Relaxed structures from a DFT study of interstitial H in amorphous In-Ga-Zn oxide (In:Ga:Zn = 3:1:2)

They can include metastable forms and reference structures, such as a clean host or a free molecule. Learned potentials proposed many of the starting structures, and made any amorphous part.

A periodic cell (Ga12HIn36O96Zn24, charge -1), relaxed in HSE06:
169
Lattice="12.8884 0 0 0 12.8884 0 0 0 12.8884" pbc="T T T"
In 9.191 5.438 0.029
In 0.537 12.492 0.034
In 10.457 2.195 0.07
O 9.736 10.424 0.137
O 9.054 0.296 0.226
Zn 3.579 1.365 0.222
O 3.338 5.787 0.153
O 10.519 7.144 0.41
O 12.638 9.861 0.39
O 4.461 3.029 0.565
In 6.588 3.114 0.571
O 8.61 2.743 1.079
O 0.434 7.214 1.137
O 4.753 10.474 1.073
O 1.956 1.127 1.173
O 7.922 7.7 1.291
Zn 11.183 10.887 1.325
O 0.333 4.556 1.449
In 6.349 9.159 1.413
Ga 5.581 12.258 1.402
In 0.302 2.46 1.546
O 5.082 7.362 1.632
In 1.331 9.103 1.604
O 7.328 11.468 1.6
Zn 6.597 6.042 1.693
Ga 8.321 1.043 1.772
O 12.354 12.476 1.799
O 6.489 1.12 1.991
In 11.761 6.084 2.045
O 11.145 2.311 2.15
O 9.739 5.34 2.098
O 2.106 10.988 2.061
O 6.221 4.231 2.363
Zn 4.344 3.721 2.508
O 4.532 12.439 2.935
Zn 2.822 1.061 2.981
O 3.07 5.074 2.995
In 9.049 7.256 2.998
In 3.877 10.405 3.131
O 10.446 10.902 3.128
O 2.683 8.482 3.169
O 9.092 0.413 3.285
O 5.881 9.607 3.349
In 3.93 6.845 3.409
In 8.421 11.123 3.416
In 0.65 11.786 3.42
Zn 11.029 0.801 3.544
O 1.098 2.506 3.478
O 11.013 7.546 3.451
In 10.088 3.757 3.588
O 0.146 9.744 3.563
O 7.262 6.474 3.68
O 4.151 2.234 3.802
In 1.201 4.613 3.789
O 11.957 4.901 3.832
In 5.724 0.812 4.051
O 8.668 9.101 4.144
In 7.253 4.25 4.329
O 2.126 0.004 4.415
In 11.049 9.479 4.465
In 6.696 8.316 4.721
O 7.219 12.13 4.749
O 12.351 0.086 4.831
O 1.132 6.553 4.798
O 10.368 2.199 4.98
In 1.366 8.769 4.959
Zn 8.566 1.132 5.109
O 5.347 4.575 5.145
Zn 11.918 6.487 5.102
O 4.743 7.363 5.233
O 3.429 10.269 5.171
In 0.861 1.787 5.42
O 6.779 2.009 5.399
Zn 3.861 3.374 5.491
O 2.008 3.963 5.682
O 12.097 8.298 5.873
O 10.452 5.697 6.141
O 1.042 10.63 6.248
In 2.875 11.976 6.207
O 6.09 9.689 6.261
Ga 6.492 11.463 6.314
O 5.168 12.779 6.341
O 7.285 7.329 6.443
Zn 4.157 8.902 6.372
O 10.776 10.611 6.48
O 12.428 2.906 6.65
H 10.688 4.859 6.553
In 2.051 5.96 6.613
In 5.742 5.829 6.738
O 9.205 0.741 6.837
O 7.599 4.722 6.84
O 2.228 8.13 6.808
In 12.475 12.023 6.809
Ga 10.672 1.986 6.875
Zn 8.836 6.29 6.94
O 1.599 0.619 6.971
Ga 5.789 1.605 6.957
O 4.143 2.318 7.154
Zn 9.478 11.83 7.329
Zn 10.924 8.753 7.355
O 3.84 5.68 7.622
O 7.632 11.252 7.726
O 11.619 0.672 7.897
O 9.843 3.238 8.015
O 0.539 5.519 7.973
In 6.983 8.692 7.999
In 1.035 9.4 7.989
Ga 0.337 3.68 8.103
O 9.346 7.88 8.137
Ga 8.042 3.571 8.165
O 3.188 11.772 8.331
O 6.727 2.27 8.441
O 4.683 8.973 8.362
In 2.892 1.268 8.565
O 6.223 6.671 8.824
O 0.047 11.15 8.765
O 1.994 3.258 8.926
O 12.249 8.515 8.858
Zn 4.349 7.185 9.101
Zn 3.209 4.72 9.276
Ga 3.8 10.328 9.252
Zn 12.629 6.568 9.377
O 9.967 11.589 9.361
O 12.225 3.199 9.617
Zn 8.055 11.155 9.638
O 10.85 5.905 9.687
O 2.179 9.528 9.738
O 8.13 4.38 9.833
Ga 9.74 7.322 9.845
O 7.559 9.311 9.823
In 11.208 0.424 9.86
O 4.589 1.125 9.908
O 1.469 0.817 10.038
In 10.28 3.912 10.044
Ga 5.742 2.542 10.056
In 11.476 10.322 10.05
Zn 1.347 11.79 10.099
O 2.992 6.452 10.157
O 4.958 4.207 10.381
In 6.709 5.788 10.692
O 9.965 1.753 10.82
O 4.734 10.674 10.793
In 0.824 2.536 10.864
Zn 2.127 7.983 10.907
O 10.564 8.684 10.942
Zn 6.074 9.232 11.028
Zn 5.384 12.563 10.965
O 8.559 6.87 11.221
O 12.109 12.005 11.212
O 7.423 12.19 11.166
Zn 8.24 1.073 11.34
O 0.46 6.901 11.254
O 6.749 2.213 11.547
O 5.464 7.463 11.562
O 1.925 3.813 11.925
O 2.037 11.648 11.891
Zn 3.851 4.228 12.033
O 10.52 4.124 12.137
In 12.097 8.087 12.398
O 12.545 1.696 12.529
In 8.972 8.546 12.502
O 7.24 9.76 12.504
Zn 3.482 10.637 12.519
O 2.813 8.642 12.701
O 4.82 0.014 12.77
O 7.108 5.12 12.758
In 1.316 5.605 12.82
Ga 8.227 11.448 12.784
Ga 4.169 7.356 12.853

A periodic cell (Ga12In36O96Zn24), relaxed in r2SCAN:
168
Lattice="12.8884 0 0 0 12.8884 0 0 0 12.8884" pbc="T T T"
O 7.093 5.019 0.022
In 10.499 2.085 0.09
Ga 4.19 7.32 0.075
In 0.58 12.384 0.123
O 9.176 0.215 0.213
Zn 3.614 1.275 0.23
In 9.196 5.306 0.189
O 3.367 5.739 0.177
O 9.801 10.303 0.173
O 10.604 6.976 0.404
O 12.691 9.856 0.398
O 4.528 2.938 0.632
In 6.658 2.976 0.64
O 8.678 2.632 1.147
O 0.524 7.229 1.111
O 4.843 10.387 1.132
O 2.001 1.069 1.201
O 0.304 4.574 1.445
Zn 11.203 10.742 1.397
Ga 5.651 12.199 1.429
In 0.419 2.485 1.486
O 8.021 7.518 1.5
In 6.39 8.963 1.465
In 1.415 9.1 1.59
O 7.442 11.564 1.601
Ga 8.344 0.876 1.763
O 5.093 7.263 1.765
Zn 6.594 5.913 1.861
O 12.337 12.371 1.878
O 6.509 1.094 2.017
In 11.829 6.158 2.045
O 2.133 11.026 2.046
O 11.291 2.218 2.201
O 9.835 5.175 2.267
Zn 4.406 3.603 2.542
O 6.344 4.037 2.575
O 3.14 4.966 2.87
O 4.559 12.408 2.943
Zn 2.845 1.046 2.995
O 2.797 8.537 3.131
In 3.953 10.379 3.142
Zn 11.087 0.407 3.236
O 10.393 10.886 3.168
O 9.157 0.384 3.298
O 11.075 7.645 3.319
In 9.088 6.984 3.386
O 6.168 9.721 3.377
O 1.149 2.505 3.465
In 8.321 10.93 3.473
In 0.722 11.737 3.497
In 10.56 3.71 3.601
In 3.786 6.74 3.62
O 0.178 9.712 3.609
In 1.341 4.598 3.81
O 7.135 6.303 3.843
O 4.151 2.193 3.902
O 12.188 5.04 3.943
In 5.737 0.777 4.088
O 8.732 8.978 4.348
O 2.155 0.024 4.458
In 11.06 9.45 4.509
In 6.898 4.248 4.627
O 1.738 6.58 4.702
O 12.306 0.11 4.798
In 6.677 8.294 4.798
O 7.264 12.16 4.778
Zn 8.568 1.076 5.035
In 1.457 8.762 4.978
O 9.873 2.606 5.11
Zn 11.597 6.485 5.11
O 9.766 5.867 5.158
O 3.45 10.261 5.183
O 4.999 4.691 5.296
O 4.742 7.442 5.323
In 0.828 1.774 5.411
O 6.752 2.142 5.378
Zn 3.725 3.276 5.596
O 1.898 3.896 5.78
O 12.134 8.129 5.899
O 1.053 10.627 6.246
In 2.893 11.977 6.234
O 6.074 9.734 6.308
O 5.236 12.817 6.327
Ga 6.564 11.487 6.369
Zn 4.155 8.947 6.474
O 10.82 10.538 6.509
O 12.323 2.872 6.605
O 7.206 7.321 6.55
O 7.482 4.667 6.746
In 2.041 5.962 6.686
Zn 8.843 6.289 6.743
O 9.173 0.709 6.768
In 12.491 12.043 6.814
Ga 10.552 2.044 6.878
In 5.635 5.906 6.893
O 2.232 8.148 6.897
O 1.541 0.586 6.993
Ga 5.764 1.638 6.974
O 4.084 2.257 7.225
Zn 10.935 8.697 7.383
Zn 9.566 11.855 7.388
O 11.513 0.649 7.846
O 3.765 5.688 7.784
O 7.705 11.198 7.77
O 0.459 5.489 7.953
In 1.024 9.415 8.033
O 9.756 3.224 8.082
Ga 0.275 3.639 8.071
O 9.384 7.717 8.11
In 6.995 8.726 8.058
Ga 7.977 3.601 8.171
O 3.258 11.796 8.347
O 4.688 8.966 8.443
O 6.681 2.267 8.466
In 2.819 1.198 8.635
O 0.024 11.15 8.783
O 6.189 6.66 8.933
O 12.248 8.485 8.891
O 1.952 3.235 8.985
Zn 4.336 7.201 9.249
Ga 3.818 10.35 9.318
Zn 3.176 4.693 9.398
Zn 12.599 6.535 9.395
O 10.014 11.611 9.396
O 12.195 3.134 9.604
O 10.846 5.836 9.742
Zn 8.142 11.111 9.687
O 2.171 9.586 9.816
In 11.472 0.437 9.87
O 1.157 0.748 9.934
O 8.058 4.371 9.851
Ga 9.692 7.227 9.883
O 7.643 9.257 9.893
O 4.507 1.12 10.038
Ga 5.735 2.501 10.121
In 10.239 3.845 10.091
In 11.438 10.27 10.085
Zn 1.291 11.698 10.216
O 2.995 6.43 10.292
O 4.951 4.166 10.467
O 10.05 1.672 10.812
In 6.688 5.748 10.804
O 4.805 10.649 10.837
In 0.824 2.534 10.877
Zn 2.14 8.007 10.96
O 10.535 8.601 10.971
Zn 5.448 12.549 10.996
Zn 6.142 9.2 11.097
O 0.481 6.878 11.237
O 7.461 12.113 11.214
Zn 8.335 0.984 11.296
O 8.551 6.774 11.311
O 12.185 11.895 11.274
O 6.803 2.096 11.562
O 5.515 7.449 11.692
O 2.171 11.746 11.921
O 1.95 3.691 12.069
Zn 3.888 4.154 12.133
O 10.511 4.035 12.188
In 12.118 8.07 12.386
O 12.585 1.613 12.548
O 7.303 9.656 12.61
Zn 3.577 10.662 12.565
In 9.018 8.392 12.651
O 2.873 8.652 12.735
In 1.344 5.589 12.806
Ga 8.312 11.357 12.799
O 4.85 12.805 12.803
